Relaxed structures: amorphous Si60B23Y17 oxide

A learned potential made each cell by melting and quenching, and DFT then relaxed it at 0 K.

A cell of the glass, with its volume free (B8O63Si21Y6), relaxed in r2SCAN+rVV10:
98
Lattice="10.9969 0 0 0 10.9969 0 0 0 10.9969" pbc="T T T"
O 0.108 5.424 0.058
Si 0.549 1.107 0.528
Si 7.11 0.277 0.587
O 1.808 7.908 0.652
B 3.027 8.548 0.87
Si 5.538 2.542 0.984
O 2.346 5.083 1.041
O 5.501 5.812 1.144
Si 8.743 7.256 1.159
O 8.317 5.633 1.31
O 1.434 10.986 1.277
O 5.911 1.019 1.358
O 6.801 3.498 1.53
O 10.655 1.944 1.63
O 4.159 2.983 1.609
O 7.382 7.926 1.712
Si 6.816 5.094 1.759
O 3.235 9.513 1.772
O 7.797 10.429 1.772
O 10.045 7.614 1.942
Y 0.784 6.416 2.236
B 2.3 10.431 2.198
Y 3.933 4.881 2.45
Si 7.303 9.212 2.701
Si 10.654 1.766 3.244
O 2.764 6.576 3.347
O 5.811 9.228 3.317
O 6.627 5.323 3.383
O 2.286 10.701 3.528
O 1.229 2.022 3.615
O 10.05 0.337 3.71
O 0.291 5.125 3.885
O 8.387 9.189 3.89
O 9.84 2.914 4.039
O 5.261 3.614 4.267
Si 2.238 1.043 4.434
O 3.736 1.601 4.546
B 6.174 4.635 4.474
O 1.103 8.055 4.738
Si 9.159 10.378 4.682
Si 2.598 7.328 4.791
O 3.687 8.536 4.828
Si 5.251 8.848 4.802
Si 10.626 4.096 4.874
O 6.069 7.552 5.315
O 8.006 0.241 5.44
Si 4.699 2.541 5.453
O 9.317 4.698 5.736
O 6.45 5.01 5.73
O 10.121 9.58 5.677
O 5.548 10.097 5.77
O 1.585 0.888 5.907
O 5.966 1.662 5.993
O 0.607 3.425 6.044
O 2.676 6.332 6.022
Si 0.128 8.381 6.002
Si 6.604 0.192 6.273
O 10.381 7.003 6.422
Si 6.333 6.472 6.485
O 3.897 3.338 6.553
Si 0.671 1.914 6.788
Si 9.282 5.935 6.849
O 10.153 1.459 6.94
O 7.861 6.67 7.017
O 0.948 8.863 7.299
Y 8.708 2.952 7.401
Y 3.272 5.052 7.602
O 5.168 6.355 7.567
O 6.977 10.868 7.823
O 6.762 3.258 8.094
O 1.407 2.036 8.244
O 9.542 5.036 8.171
B 0.87 8.597 8.624
O 6.325 8.352 8.793
Si 7.102 9.708 8.992
O 8.724 9.391 9.144
O 4.591 4.655 9.327
O 10.726 8.115 9.26
O 2.019 8.704 9.33
B 1.529 2.666 9.428
Si 5.991 3.827 9.37
O 1.763 4.043 9.395
O 9.481 2.666 9.579
B 9.441 8.348 9.619
O 2.349 6.386 9.714
Y 5.451 6.72 9.859
O 6.998 5.008 9.99
B 2.411 7.727 10.242
B 9.346 1.506 10.315
Y 9.166 4.764 10.269
O 5.677 2.594 10.372
O 6.58 10.354 10.388
O 10.393 0.602 10.495
O 8.856 7.391 10.508
Si 1.643 5.178 10.598
O 1.505 2.095 10.666
O 3.82 8.086 10.824
O 8.172 1.315 10.958

A cell of the glass, with its volume free (B8O63Si21Y6), relaxed in r2SCAN+rVV10:
98
Lattice="11.0667 0 0 0 11.0667 0 0 0 11.0667" pbc="T T T"
Si 6.857 2.56 0.18
O 0.676 1.387 0.406
O 8.342 3.327 0.393
O 4.492 9.646 0.437
O 7.155 9.825 0.47
B 7.564 0.08 0.551
Si 2.129 0.523 0.641
O 2 9.993 0.588
Y 10.986 3.682 0.722
O 1.79 4.629 0.722
B 10.361 9.079 0.784
Si 8.215 4.906 0.956
O 10.93 7.887 1.249
Si 5.83 9.31 1.233
O 5.949 7.685 1.393
O 8.398 0.54 1.523
O 6.178 2.589 1.667
O 10.53 10.11 1.723
O 9.574 5.061 1.833
O 2.911 1.092 1.902
O 6.911 4.989 1.908
O 4.579 5.341 2.014
Si 5.618 3.937 2.438
Si 5.042 6.867 2.449
Si 9.568 0.048 2.509
O 3.987 3.144 2.527
O 3.572 7.561 2.587
B 3.836 1.787 2.661
O 0.709 3.205 2.701
O 5.818 10.028 2.683
Si 0.27 7.784 2.81
Y 2.376 4.816 2.87
O 10.403 1.337 2.977
O 0.708 6.267 3.129
O 1.397 8.811 3.346
B 0.431 2.051 3.379
O 4.557 1.118 3.584
O 9.979 7.961 3.777
Si 2.881 8.398 3.817
O 8.921 10.383 3.797
O 5.704 6.942 3.917
Si 4.98 10.664 3.913
O 5.933 3.968 4.05
Y 9.964 5.511 4.19
O 3.684 9.735 4.155
B 6.968 7.067 4.42
O 1.15 1.714 4.51
O 7.551 8.275 4.546
Si 9.004 8.995 4.609
O 8.506 3.648 4.748
O 7.66 5.921 4.745
O 2.2 4.182 4.916
O 2.853 7.29 4.99
Si 7.047 4.38 5.136
O 5.873 10.737 5.23
O 10.736 3.609 5.258
Si 1.267 3.043 5.479
B 9.508 3.015 5.472
O 10.602 6.33 5.988
O 9.434 9.383 6.131
O 9.368 1.973 6.263
Si 3.096 7.338 6.594
O 6.711 4.261 6.654
Si 6.213 10.956 6.787
O 3.262 8.921 6.936
O 6.952 1.291 7.043
O 1.48 2.665 7.031
O 4.551 6.684 6.952
B 8.665 10.101 7.029
O 7.319 9.785 7.127
Si 0.217 6.323 7.434
O 1.819 6.739 7.362
Si 8.479 1.568 7.583
O 4.882 10.856 7.688
O 9.137 0.055 7.815
O 0.23 4.774 8.016
O 7.185 6.828 8.071
Si 5.571 6.969 8.226
Si 4.087 9.54 8.176
Si 1.375 3.679 8.306
O 10.454 7.173 8.509
O 8.492 2.72 8.658
O 5.214 8.486 8.712
Y 7.117 4.487 8.779
O 2.723 4.262 8.867
O 5.252 5.851 9.338
O 3.048 9.77 9.367
O 0.676 2.754 9.545
Y 8.745 7.637 9.534
O 2.554 1.245 10.247
B 1.311 1.808 10.26
O 5.957 3.424 10.265
Y 3.458 5.378 10.487
O 8.22 5.791 10.653
O 9.675 9.164 10.732
O 7.013 1.002 10.785
O 2.985 7.487 10.823
Si 3.111 9.064 10.831

A cell of the glass, with its volume free (B8O63Si21Y6), relaxed in r2SCAN+rVV10:
98
Lattice="11.0944 0 0 0 11.0944 0 0 0 11.0944" pbc="T T T"
B 8.624 6.147 0.012
Si 3.576 1.676 0.078
O 1.528 4.938 0.078
O 7.178 1.991 0.213
O 10.319 2.583 0.249
O 8.45 7.367 0.255
O 4.367 5.724 0.413
O 0.128 10.596 0.541
Si 4.827 7.163 1.017
O 5.967 3.978 1.295
Si 7.049 2.817 1.569
Si 1.289 4.924 1.633
O 3.649 1.613 1.708
Si 10.055 3.176 1.721
O 3.468 7.714 1.733
B 11.005 10.113 1.789
O 10.833 4.563 2.004
O 10.137 9.091 2.015
O 8.486 3.356 2.053
O 5.984 7.068 2.147
O 2.239 3.792 2.373
O 1.624 6.334 2.367
B 2.847 6.866 2.622
O 6.397 1.88 2.743
O 10.663 2.059 2.714
Si 2.951 2.468 2.88
O 0.541 10.692 2.864
O 8.213 7.814 3.178
Si 6.693 7.465 3.537
Si 9.628 8.545 3.487
Si 0.408 1.026 3.586
O 3.546 6.432 3.731
O 1.949 1.533 3.771
O 4.11 2.739 4.012
Si 5.732 2.493 4.075
O 5.981 8.806 4.181
O 10.636 7.598 4.259
O 9.221 9.884 4.362
O 6.501 3.788 4.5
O 6.58 6.358 4.691
O 10.711 0.862 4.989
O 8.801 4.983 5.128
B 3.326 6.487 5.065
O 7.998 0.957 5.23
O 5.668 1.295 5.224
Si 9.361 0.055 5.326
Si 7.212 4.991 5.342
B 6.755 0.468 5.476
B 5.815 9.232 5.452
O 2.951 10.294 5.534
O 2.617 7.574 5.568
Y 10.405 6.112 5.768
O 3.807 5.501 5.873
O 6.501 10.309 5.939
Y 3.264 1.273 6.012
O 1.557 2.558 6.202
Si 3.264 8.913 6.215
O 4.916 8.597 6.32
O 0.939 4.917 6.582
O 9.174 8.068 6.621
B 1.697 3.781 6.668
O 6.808 4.838 6.881
O 9.407 10.728 6.905
B 3.525 5.236 7.203
O 0.426 9.243 7.42
Si 9.925 9.331 7.45
O 2.895 4.016 7.492
O 4.127 0.71 7.845
O 2.959 8.824 7.841
O 9.34 5.964 8.031
Si 8.636 7.384 8.06
O 3.652 6.087 8.232
O 7.127 7.427 8.584
Si 1.486 8.798 8.605
Y 7.809 4.366 8.681
Y 4.947 7.79 8.671
O 6.499 1.298 8.866
O 9.294 8.738 8.873
Si 5.166 0.317 8.982
O 11.044 3.644 8.959
O 5.726 9.88 8.998
Y 1.444 5.232 9.118
O 1.125 7.365 9.141
O 8.791 2.313 9.251
O 11.017 0.951 9.438
O 1.628 10.012 9.65
Si 10.401 2.437 9.731
O 6.019 4.606 9.765
Si 7.699 1.277 9.962
Si 0.942 0.16 10.416
Y 7.412 9.051 10.375
O 8.257 10.95 10.354
O 4.562 0.596 10.496
O 3.98 3.192 10.745
O 8.75 4.961 10.719
O 2.047 1.275 10.824
O 5.366 8.048 10.872
Si 5.107 4.352 11.039

A cell of the glass, with its volume free (B8O63Si21Y6), relaxed in r2SCAN+rVV10:
98
Lattice="10.9081 0 0 0 10.9081 0 0 0 10.9081" pbc="T T T"
Si 8.337 3.648 0.024
O 6.734 3.533 0.128
O 9.006 7.397 0.079
O 4.438 2.078 0.156
O 3.635 10.691 0.395
Si 10.03 6.174 0.452
O 6.437 10.872 0.468
O 10.05 0.02 0.701
O 5.87 6.014 0.713
O 9.042 4.904 0.808
O 9.033 2.46 0.944
Si 10.42 1.526 0.971
Si 5.515 2.938 1.03
Y 8.441 9.541 0.995
O 5.371 8.601 1.427
O 10.877 6.596 1.733
O 4.631 4.071 1.766
Si 6.298 0.422 2.019
Si 3.422 10.703 2.034
O 2.415 1.042 2.086
O 6.291 2.049 2.13
Si 5.115 5.588 2.068
O 3.827 6.596 2.375
O 0.043 1.878 2.527
Si 4.319 8.171 2.514
O 2.976 9.185 2.465
O 4.848 0.072 2.725
O 7.553 10.634 2.711
O 9.258 8.448 2.779
Si 10.108 7.105 3.106
Si 1.538 1.715 3.257
Y 9.187 3.594 3.297
O 6.133 5.656 3.317
O 9.16 5.861 3.568
O 1.884 3.195 3.759
O 4.649 8.144 4.125
O 8.61 1.759 4.281
O 0.338 7.217 4.268
O 10.808 10.198 4.308
O 1.955 0.736 4.497
O 7.171 3.644 4.53
Y 8.684 10.014 4.505
Si 6.533 5.134 4.834
Y 2.407 7.284 4.849
O 10.608 4.104 4.889
O 6.835 8.905 4.879
B 5.541 9.021 4.851
Si 1.299 3.938 5.119
O 2.133 5.284 5.298
Si 1.018 10.603 5.305
Si 7.554 2.166 5.466
O 4.804 9.99 5.499
O 5.993 1.551 5.63
O 5.08 4.999 5.598
O 7.494 5.97 5.765
Y 9.615 6.097 5.849
O 9.546 8.42 6.08
O 1.807 9.307 6.075
O 8.198 0.591 6.279
Si 5.266 0.331 6.402
O 1.544 2.924 6.382
B 4.437 5.488 6.636
O 0.592 0.445 6.695
O 7.944 3.108 6.81
O 3.758 6.786 6.783
O 3.802 0.747 7.016
Si 0.783 1.91 7.352
O 10.893 5.404 7.492
B 1.575 9.438 7.495
Si 9.775 8.712 7.621
O 6.213 10.621 7.665
Si 7.813 0.117 7.77
O 10.245 2.42 7.795
O 4.075 4.934 7.858
B 3.278 6.077 7.957
O 0.453 8.893 8.041
B 3.408 0.17 8.177
Si 8.713 2.689 8.157
O 8.946 9.97 8.207
O 2.556 9.997 8.301
O 9.099 7.417 8.38
O 2.176 6.319 8.652
O 7.983 1.37 8.793
O 1.561 1.67 8.783
Si 0.829 5.372 8.825
O 4.204 0.538 9.26
O 8.754 3.746 9.386
O 1.343 3.923 9.362
O 7.024 6.202 9.593
Si 8.062 7.427 9.616
B 1.154 2.633 9.711
O 4.866 7.226 9.795
O 7.329 8.821 9.94
O 0.051 5.967 10.107
Y 5.245 9.302 10.222
B 5.825 6.452 10.32
B 4.068 0.885 10.572
O 0.572 2.259 10.888

A cell of the glass, with its volume free (B8O63Si21Y6), relaxed in r2SCAN+rVV10:
98
Lattice="11.1167 0 0 0 11.1167 0 0 0 11.1167" pbc="T T T"
O 9.421 4.524 0.039
O 9.153 1.935 0.052
O 0.479 2.897 0.098
O 6.944 5.434 0.089
O 2.537 6.521 0.33
O 9.828 10.532 0.326
Si 2.08 2.937 0.384
O 6.177 -0.001 0.464
Si 10.084 3.159 0.556
Si 5.843 4.463 0.775
Si 1.166 7.381 0.823
Si 6.124 9.551 0.939
O 2.594 1.517 0.95
O 4.68 5.567 1.11
O 0.158 6.288 1.342
O 2.452 4.09 1.495
Si 3.106 5.553 1.548
O 7.517 9.298 1.709
O 0.932 10.709 1.694
O 4.814 9.295 1.83
Si 10.458 10.55 1.827
O 6.389 3.814 2.147
O 1.786 8.243 2.083
Si 2.023 0.676 2.212
O 10.166 3.269 2.217
O 8.677 6.873 2.263
Si 8.548 8.411 2.557
O 9.97 9.198 2.562
O 9.906 0.707 2.683
O 2.991 6.37 2.929
Y 10.21 5.545 3.037
B 2.677 7.727 2.982
O 3.216 11.09 3.006
O 1.163 1.761 3.085
Si 10.682 2.025 3.258
Si 4.22 9.835 3.286
Si 6.171 4.286 3.682
O 6.635 5.835 3.798
O 3.371 8.546 3.818
O 4.612 4.206 4.084
O 7.875 8.412 4.095
O 5.412 10.228 4.248
O 0.581 5.933 4.397
O 7.036 3.319 4.637
Si 7.562 6.861 4.636
O 10.336 2.468 4.722
O 8.941 6.148 5.031
O 7.74 1.155 5.401
Y 7.095 10.181 5.49
B 7.186 2.354 5.595
Si 4.015 4.264 5.604
O 2.513 4.732 5.625
Si 1.372 5.868 5.781
O 6.63 7.338 5.914
O 4.185 2.745 6.143
O 11.006 8.568 6.067
O 1.953 7.372 6.196
O 9.372 10.352 6.188
O 4.859 5.375 6.448
Y 9.948 1.452 6.546
B 9.832 9.132 6.561
B 1.005 8.162 6.789
O 6.879 2.677 6.943
O 0.448 5.499 7.046
Si 6.03 6.282 7.027
O 5.011 0.729 7.057
B 4.609 2.054 7.239
O 7.314 5.267 7.207
Y 9.613 6.046 7.16
O 9.295 3.597 7.295
O 0.681 0.737 7.404
O 9.049 8.317 7.377
O 6.449 10.03 7.616
Si 7.764 3.771 7.724
B 5.662 11.085 7.999
O 0.991 8.483 8.112
O 5.86 7.205 8.335
O 4.642 2.629 8.461
B 0.404 0.298 8.619
Y 7.526 8.474 8.97
O 10.172 0.647 9.059
O 5.552 0.299 9.331
O 7.647 3.84 9.332
O 4.362 5.186 9.302
O 8.621 6.389 9.355
Si 1.591 9.082 9.496
O 1.154 10.657 9.482
Si 4.257 3.642 9.634
O 3.141 8.763 9.656
O 7.833 11.096 9.853
O 2.749 3.252 10.091
Y 4.422 7.159 10.124
Si 8.204 5.107 10.239
B 6.496 0.16 10.273
Si 9.285 0.514 10.408
O 0.751 8.35 10.72
O 6.134 8.59 10.736
O 5.249 3.32 10.928

A cell of the glass, with its volume free (B8O63Si21Y6), relaxed in r2SCAN+rVV10:
98
Lattice="11.2299 0 0 0 11.2299 0 0 0 11.2299" pbc="T T T"
O 8.079 4.069 0.329
O 3.162 3.925 0.463
Si 4.601 7.854 0.535
B 10.186 9.512 0.673
O 10.488 3.555 0.794
O 10.553 8.129 0.91
O 5.696 4.496 1.026
Si 9.33 7.166 1.302
Y 3.479 10.906 1.253
O 4.022 6.591 1.365
O 7.197 10.492 1.374
Si 9.179 4.232 1.48
Si 4.312 3.907 1.598
O 4.599 9.049 1.589
O 10.507 10.348 1.717
O 9.678 5.724 1.932
O 4.418 2.371 2.13
O 1.803 9.973 2.099
O 8.355 7.925 2.384
B 4.026 6.172 2.687
O 8.722 3.546 2.844
O 3.89 4.821 2.875
Y 6.313 9.56 2.907
Si 0.404 10 2.885
O 4.698 11.208 3.056
Si 5.03 1.52 3.371
O 6.642 1.72 3.385
B 8.061 7.384 3.635
O 6.723 7.097 3.746
O 11.155 8.669 3.733
O 4.213 6.971 3.777
O 0.479 11.178 4.019
Si 9.166 3.255 4.36
Si 7.579 0.979 4.499
O 9.075 1.622 4.486
O 8.932 7.34 4.631
O 7.349 10.634 4.566
O 4.318 1.953 4.748
O 10.553 4.021 4.668
Si 5.456 7.138 4.821
O 11.221 6.309 4.857
Si 10.513 7.798 4.949
B 0.918 0.243 5.269
O 8.06 3.801 5.439
B 10.755 5.173 5.421
O 5.487 8.638 5.352
O 2.266 0.471 5.524
O 6.826 1.493 5.893
O 5.648 5.92 5.868
Si 3.471 1.43 6.041
O 11.227 0.328 6.289
O 10.454 8.463 6.379
Si 7.238 2.948 6.544
O 2.807 2.791 6.632
Y 6.103 10.29 6.607
B 5.201 4.945 6.707
O 10.472 5.134 6.777
O 5.945 3.81 6.991
O 4.489 0.734 7.112
O 11.148 2.665 7.321
O 3.972 5.063 7.295
O 8.149 10.682 7.441
Si 0.019 1.107 7.712
O 8.134 2.389 7.771
Si 2.914 3.927 7.755
Si 11.156 4.168 7.857
O 1.488 4.63 8.042
Si 8.345 0.832 8.301
Y 9.882 9.054 8.344
O 5.253 9.335 8.346
O 1.41 0.814 8.498
O 9.948 0.751 8.64
O 0.594 9.831 8.709
B 1.598 10.672 8.772
O 3.409 3.174 9.128
O 7.769 8.079 9.149
O 2.9 10.354 9.077
O 10.414 4.235 9.314
O 10.928 7.262 9.288
O 7.207 0.642 9.443
Y 4.995 1.297 9.358
Si 4.192 9.514 9.513
O 6.655 5.528 9.909
O 5.978 2.968 10.168
B 0.157 6.538 10.163
Si 7.275 6.996 10.215
O 1.142 2.953 10.432
O 3.736 8.213 10.425
Si 2.729 2.828 10.596
Y 7.274 10.013 10.649
O 4.933 10.561 10.57
Si 0.006 4.035 10.704
O 9.514 9.796 10.767
O 3.289 1.377 10.936
Si 6.594 4.211 10.914
O 0.584 5.599 10.959
O 8.523 6.775 11.214
O 6.156 7.763 11.203
